Relaxed point defects in NaRu2GeN (Cmcm)

Each is one defect in a periodic cell, named by the atoms that it adds and removes. Nearby atoms may have rearranged, and its site needn't be the most stable one. Unless it was free, the lattice is the bulk crystal's, which may come from another functional.

One N vacancy (Ge12N11Na12Ru24), relaxed in r2SCAN:
59
Lattice="-5.6647 -5.4699 7.3269 5.6647 -5.4699 7.3269 -22.6589 0 14.6538" pbc="T T T"
Na -1.848 -0.477 1.74
Ru -3.736 -1.756 4.074
Ge -5.665 -2.521 5.359
Ge -1.838 -2.562 5.476
Ru -7.626 -1.766 6.98
N -1.862 -5.47 7.327
N 1.862 -5.47 7.327
N -11.329 0 7.327
Ru -1.84 -3.715 7.68
Ru -5.665 -3.023 7.758
Na -3.816 -5.947 9.067
Na 0 -5.911 9.195
Ge -7.684 -2.99 9.226
Na -13.179 -0.447 9.198
Ru -5.665 -3.721 10.42
Ru -9.512 -3.728 10.657
N -5.665 -5.44 10.937
N -9.457 -5.473 11.019
N -1.872 -5.473 11.019
Ru -15.177 -1.742 11.323
Ru -5.665 -7.186 11.356
Ru -1.929 -7.226 11.401
Ge -3.827 -8.032 12.803
Na -7.515 -5.023 12.783
Ge -16.994 -2.559 12.782
Ge -13.349 -2.48 12.754
Na -11.329 -5.067 12.859
Ru -9.368 -7.236 14.307
Ru -5.665 -7.225 14.312
Ru -18.834 -1.755 14.3
N -13.331 -5.47 14.654
N -9.328 -5.47 14.654
Ru -3.825 -9.184 15.007
Ru -16.994 -3.714 14.996
Ru -13.291 -3.704 15.001
Na -11.329 -5.873 16.449
Ge -5.665 -8.381 16.526
Na -15.144 -5.917 16.525
Ge -18.832 -2.908 16.505
Ge -9.31 -8.46 16.553
Ru -20.73 -3.714 17.907
Ru -7.482 -9.198 17.984
Ru -16.994 -3.754 17.952
N -20.787 -5.467 18.288
N -13.202 -5.467 18.288
N -16.994 -5.5 18.371
Ru -13.147 -7.212 18.65
Ru -16.994 -7.219 18.888
Na -9.479 -10.493 20.11
Ge -14.975 -7.95 20.081
Na -22.659 -5.029 20.112
Na -18.843 -4.993 20.241
Ru -16.994 -7.917 21.549
Ru -20.819 -7.225 21.627
Ru -15.033 -9.174 22.328
Ge -20.821 -8.378 23.832
Ge -16.994 -8.419 23.948
Ru -18.923 -9.184 25.234
Na -20.811 -10.463 27.568
